Relaxed structures: P63/m Si3N4(10-10) on Fm-3m BaO(100)

4 cells of Si3N4(10-10) on 6 of BaO(100), with [1-210] along [011]; the film is strained by +2.7% and +0.8% in the plane and −1.4% along its normal. The learned potential PET-MAD placed the film on the substrate, for up to three pairs of terminations. DFT then relaxed up to 6 Å on each side of the interface, with the rest of the substrate held and the rest of the film rigid, and the same atoms of each slab alone.

The interface (42 Ba, 96 N, 42 O and 72 Si atoms), relaxed in r2SCAN+rVV10:
252
Lattice="7.8013 0 0 0 11.702 0 0 0 50.4" pbc="T T F"
Ba -0.001 3.9 6.852
Ba 3.9 3.9 6.852
Ba -0.001 7.8 6.852
Ba 3.9 7.8 6.852
Ba -0.001 11.701 6.852
Ba 3.9 11.701 6.852
O 1.946 1.942 6.99
O 5.846 1.942 6.99
O 1.946 5.843 6.99
O 5.846 5.843 6.99
O 1.946 9.743 6.99
O 5.846 9.743 6.99
O 3.893 0.004 9.524
O 7.794 0.004 9.524
O 3.893 3.905 9.524
O 7.794 3.905 9.524
O 3.893 7.806 9.524
O 7.794 7.806 9.524
Ba 1.953 1.954 9.582
Ba 5.854 1.954 9.582
Ba 1.953 5.855 9.582
Ba 5.854 5.855 9.582
Ba 1.953 9.755 9.582
Ba 5.854 9.755 9.582
Ba 0 0 12.362
Ba 3.901 0 12.362
O 1.95 1.95 12.362
O 5.851 1.95 12.362
Ba 0 3.901 12.362
Ba 3.901 3.901 12.362
O 1.95 5.851 12.362
O 5.851 5.851 12.362
Ba 0 7.801 12.362
Ba 3.901 7.801 12.362
O 1.95 9.752 12.362
O 5.851 9.752 12.362
O 0 0 15.12
O 3.901 0 15.12
Ba 1.95 1.95 15.12
Ba 5.851 1.95 15.12
O 0 3.901 15.12
O 3.901 3.901 15.12
Ba 1.95 5.851 15.12
Ba 5.851 5.851 15.12
O 0 7.801 15.12
O 3.901 7.801 15.12
Ba 1.95 9.752 15.12
Ba 5.851 9.752 15.12
Ba 0 0 17.878
Ba 3.901 0 17.878
O 1.95 1.95 17.878
O 5.851 1.95 17.878
Ba 0 3.901 17.878
Ba 3.901 3.901 17.878
O 1.95 5.851 17.878
O 5.851 5.851 17.878
Ba 0 7.801 17.878
Ba 3.901 7.801 17.878
O 1.95 9.752 17.878
O 5.851 9.752 17.878
Ba 1.878 1.948 20.554
O 7.725 3.931 20.587
Ba 5.865 5.823 20.615
Ba 1.866 5.874 20.618
O 7.682 7.8 20.558
Ba 1.865 9.724 20.618
Ba 5.865 9.78 20.614
O 7.725 11.67 20.585
O 3.958 0.025 20.727
Ba 5.888 1.95 20.739
O 3.957 3.876 20.726
O 4.003 7.802 20.674
O 1.778 1.946 23.027
O 2.171 6.008 23.097
O 2.167 9.593 23.097
Ba 3.934 7.805 23.313
Ba 3.594 0.061 23.426
Ba 3.592 3.84 23.426
Ba 0.264 3.903 23.842
Ba 0.266 11.684 23.841
O 5.721 1.944 24.036
Ba 0.515 7.794 24.123
O 5.719 5.274 24.201
O 5.718 10.315 24.199
Si 5.658 1.943 25.686
Si 5.602 4.952 25.808
Si 5.602 10.635 25.806
N 1.504 0.47 26.139
N 1.504 3.415 26.139
N 1.412 6.333 26.137
N 1.413 9.254 26.137
N 6.452 0.432 26.208
N 3.976 1.942 26.222
N 6.452 3.453 26.21
N 3.921 4.865 26.258
N 3.893 7.794 26.334
N 3.921 10.723 26.258
N 6.369 6.354 26.545
N 6.37 9.233 26.543
Si 5.545 7.794 26.65
Si 3.053 0.505 26.773
Si 3.053 3.38 26.773
Si 2.961 6.274 26.762
Si 2.962 9.313 26.762
Si 0.186 0.482 27.184
Si 0.186 3.403 27.184
Si 0.213 6.313 27.297
Si 0.213 9.274 27.297
N 0.083 1.942 28.136
N 0.142 4.84 28.189
N 0.138 7.793 28.22
N 0.142 10.747 28.189
N 3.053 0.489 28.53
N 3.053 3.396 28.529
N 3.019 6.321 28.519
N 3.019 9.266 28.52
Si 3.014 1.943 29.484
Si 3.01 4.856 29.478
Si 2.998 7.793 29.469
Si 3.01 10.731 29.478
Si 7.78 1.942 29.862
Si 7.789 4.853 29.901
Si 7.79 7.794 29.932
Si 7.789 10.734 29.9
N 6.931 0.486 30.331
N 6.931 3.399 30.331
N 6.936 6.325 30.336
N 6.936 9.262 30.336
N 4.475 4.87 30.442
N 4.482 7.792 30.414
N 4.475 10.714 30.442
N 1.603 1.945 30.522
N 4.472 1.941 30.455
N 1.613 4.869 30.533
N 1.617 7.796 30.538
N 1.613 10.724 30.533
Si 5.3 0.477 30.942
Si 5.3 3.403 30.942
Si 5.3 6.328 30.942
Si 5.3 9.254 30.942
Si 1.797 1.951 32.257
Si 1.797 4.876 32.257
Si 1.797 7.802 32.257
Si 1.797 10.727 32.257
N 2.627 0.489 32.747
N 5.498 0.482 32.662
N 2.627 3.414 32.747
N 5.498 3.408 32.662
N 2.627 6.34 32.747
N 5.498 6.333 32.662
N 2.627 9.265 32.747
N 5.498 9.259 32.662
N 0.169 1.948 32.899
N 0.169 4.873 32.899
N 0.169 7.799 32.899
N 0.169 10.724 32.899
Si 7.109 0.485 33.329
Si 7.109 3.411 33.329
Si 7.109 6.336 33.329
Si 7.109 9.262 33.329
Si 4.097 0.485 33.699
Si 4.097 3.41 33.699
Si 4.097 6.336 33.699
Si 4.097 9.261 33.699
N 4.087 1.948 34.638
N 4.087 4.874 34.638
N 4.087 7.799 34.638
N 4.087 10.725 34.638
N 6.915 0.48 35.052
N 6.915 3.406 35.052
N 6.915 6.331 35.052
N 6.915 9.257 35.052
Si 6.901 1.944 35.991
Si 6.901 4.869 35.991
Si 6.901 7.795 35.991
Si 6.901 10.72 35.991
Si 3.888 1.944 36.361
Si 3.888 4.87 36.361
Si 3.888 7.795 36.361
Si 3.888 10.721 36.361
N 3.025 0.482 36.785
N 3.025 3.408 36.785
N 3.025 6.333 36.785
N 3.025 9.259 36.785
N 0.571 1.94 36.941
N 0.571 4.865 36.941
N 0.571 7.791 36.941
N 0.571 10.716 36.941
N 5.5 1.949 37.026
N 5.5 4.875 37.026
N 5.5 7.8 37.026
N 5.5 10.726 37.026
Si 1.399 0.477 37.432
Si 1.399 3.403 37.432
Si 1.399 6.328 37.432
Si 1.399 9.254 37.432
Si 5.698 1.951 38.747
Si 5.698 4.876 38.747
Si 5.698 7.802 38.747
Si 5.698 10.727 38.747
N 1.598 0.484 39.16
N 6.516 0.487 39.243
N 1.598 3.409 39.16
N 6.516 3.413 39.243
N 1.598 6.335 39.16
N 6.516 6.338 39.243
N 1.598 9.26 39.16
N 6.516 9.264 39.243
N 4.068 1.948 39.375
N 4.068 4.873 39.375
N 4.068 7.799 39.375
N 4.068 10.724 39.375
Si 3.217 0.484 39.81
Si 3.217 3.41 39.81
Si 3.217 6.335 39.81
Si 3.217 9.261 39.81
Si 0.188 0.486 40.187
Si 0.188 3.412 40.187
Si 0.188 6.337 40.187
Si 0.188 9.263 40.187
N 0.15 1.949 41.122
N 0.15 4.875 41.122
N 0.15 7.8 41.122
N 0.15 10.726 41.122
N 3.106 0.485 41.542
N 3.106 3.411 41.542
N 3.106 6.336 41.542
N 3.106 9.262 41.542
Si 2.882 1.948 42.493
Si 2.882 4.873 42.493
Si 2.882 7.799 42.493
Si 2.882 10.724 42.493
Si 0.16 1.949 42.884
Si 0.16 4.875 42.884
Si 0.16 7.8 42.884
Si 0.16 10.726 42.884
Si 5.352 0.487 43.321
N 6.991 0.487 43.279
Si 5.352 3.412 43.321
N 6.991 3.412 43.279
Si 5.352 6.338 43.321
N 6.991 6.338 43.279
Si 5.352 9.263 43.321
N 6.991 9.263 43.279
N 4.533 1.95 43.35
N 4.533 4.875 43.35
N 4.533 7.801 43.35
N 4.533 10.726 43.35
N 1.645 1.953 43.553
N 1.645 4.879 43.553
N 1.645 7.804 43.553
N 1.645 10.73 43.553

The strained slab of P63/m Si3N4(10-10) alone (96 N and 72 Si atoms), relaxed in r2SCAN+rVV10:
168
Lattice="7.8013 0 0 0 11.702 0 0 0 30.72" pbc="T T F"
N 1.601 0.478 6.647
N 1.601 3.403 6.648
N 1.601 6.329 6.648
N 1.601 9.254 6.648
N 6.517 0.478 6.791
N 6.517 3.404 6.791
N 6.517 6.329 6.791
N 6.517 9.254 6.791
Si 5.699 1.941 6.887
Si 5.699 4.866 6.887
Si 5.699 7.792 6.887
Si 5.699 10.717 6.887
N 4.057 1.941 6.952
N 4.057 4.866 6.952
N 4.057 7.792 6.952
N 4.057 10.717 6.952
Si 3.071 0.478 7.325
Si 3.071 3.404 7.325
Si 3.071 6.329 7.325
Si 3.071 9.255 7.325
Si 0.355 0.478 7.68
Si 0.354 3.403 7.68
Si 0.355 6.329 7.68
Si 0.355 9.254 7.68
N 0.085 1.94 8.639
N 0.085 4.866 8.639
N 0.085 7.792 8.639
N 0.085 10.717 8.639
N 3.055 0.478 9.089
N 3.055 3.404 9.089
N 3.055 6.329 9.089
N 3.055 9.255 9.089
Si 3.01 1.941 10.02
Si 3.01 4.866 10.02
Si 3.01 7.792 10.02
Si 3.01 10.718 10.02
Si 7.778 1.941 10.375
Si 7.778 4.867 10.375
Si 7.779 7.792 10.375
Si 7.779 10.717 10.375
N 6.922 0.478 10.813
N 6.922 3.403 10.813
N 6.922 6.329 10.813
N 6.922 9.254 10.813
N 1.593 1.944 11.044
N 4.474 1.939 10.977
N 1.593 4.869 11.044
N 4.474 4.865 10.977
N 1.593 7.795 11.044
N 4.474 7.79 10.977
N 1.593 10.72 11.044
N 4.474 10.716 10.977
Si 5.298 0.476 11.457
Si 5.298 3.401 11.457
Si 5.298 6.327 11.457
Si 5.298 9.252 11.457
Si 1.796 1.949 12.773
Si 1.796 4.875 12.773
Si 1.796 7.8 12.773
Si 1.796 10.726 12.773
N 5.497 0.481 13.178
N 5.497 3.406 13.178
N 5.497 6.332 13.178
N 5.497 9.257 13.178
N 2.626 0.487 13.263
N 2.626 3.413 13.263
N 2.626 6.338 13.263
N 2.626 9.264 13.263
N 0.168 1.946 13.415
N 0.168 4.872 13.415
N 0.168 7.797 13.415
N 0.168 10.723 13.415
Si 7.108 0.484 13.845
Si 7.108 3.409 13.845
Si 7.108 6.335 13.845
Si 7.108 9.26 13.845
Si 4.096 0.483 14.215
Si 4.096 3.409 14.215
Si 4.096 6.335 14.215
Si 4.096 9.26 14.215
N 4.086 1.947 15.154
N 4.086 4.872 15.154
N 4.086 7.798 15.154
N 4.086 10.723 15.154
N 6.914 0.479 15.567
N 6.914 3.404 15.567
N 6.914 6.33 15.567
N 6.914 9.255 15.567
Si 6.9 1.942 16.506
Si 6.9 4.868 16.506
Si 6.9 7.793 16.506
Si 6.9 10.719 16.506
Si 3.887 1.943 16.876
Si 3.887 4.868 16.876
Si 3.887 7.794 16.876
Si 3.887 10.719 16.876
N 3.024 0.481 17.3
N 3.024 3.407 17.3
N 3.024 6.332 17.3
N 3.024 9.258 17.3
N 0.57 1.939 17.457
N 5.499 1.948 17.541
N 0.57 4.864 17.457
N 5.499 4.873 17.541
N 0.57 7.79 17.457
N 5.499 7.799 17.541
N 0.57 10.715 17.457
N 5.499 10.724 17.541
Si 1.398 0.476 17.948
Si 1.398 3.401 17.948
Si 1.398 6.327 17.948
Si 1.398 9.252 17.948
Si 5.697 1.949 19.263
Si 5.697 4.875 19.263
Si 5.697 7.8 19.263
Si 5.697 10.726 19.263
N 1.597 0.482 19.675
N 1.597 3.408 19.675
N 1.597 6.333 19.675
N 1.597 9.259 19.675
N 6.515 0.486 19.758
N 6.515 3.411 19.758
N 6.515 6.337 19.758
N 6.515 9.262 19.758
N 4.067 1.946 19.89
N 4.067 4.872 19.89
N 4.067 7.797 19.89
N 4.067 10.723 19.89
Si 3.216 0.483 20.325
Si 3.216 3.409 20.325
Si 3.216 6.334 20.325
Si 3.216 9.26 20.325
Si 0.186 0.485 20.702
Si 0.186 3.41 20.702
Si 0.186 6.336 20.702
Si 0.186 9.261 20.702
N 0.149 1.948 21.637
N 0.149 4.873 21.637
N 0.149 7.799 21.637
N 0.149 10.724 21.637
N 3.105 0.484 22.058
N 3.105 3.409 22.058
N 3.105 6.335 22.058
N 3.105 9.26 22.058
Si 2.881 1.946 23.009
Si 2.881 4.872 23.009
Si 2.881 7.797 23.009
Si 2.881 10.723 23.009
Si 0.159 1.948 23.399
Si 0.159 4.873 23.399
Si 0.159 7.799 23.399
Si 0.159 10.724 23.399
Si 5.351 0.485 23.837
N 6.99 0.485 23.795
Si 5.351 3.411 23.837
N 6.99 3.411 23.795
Si 5.351 6.336 23.837
N 6.99 6.336 23.795
Si 5.351 9.262 23.837
N 6.99 9.262 23.795
N 4.532 1.948 23.866
N 4.532 4.874 23.866
N 4.532 7.8 23.866
N 4.532 10.725 23.866
N 1.643 1.952 24.069
N 1.643 4.877 24.069
N 1.643 7.803 24.069
N 1.643 10.728 24.069
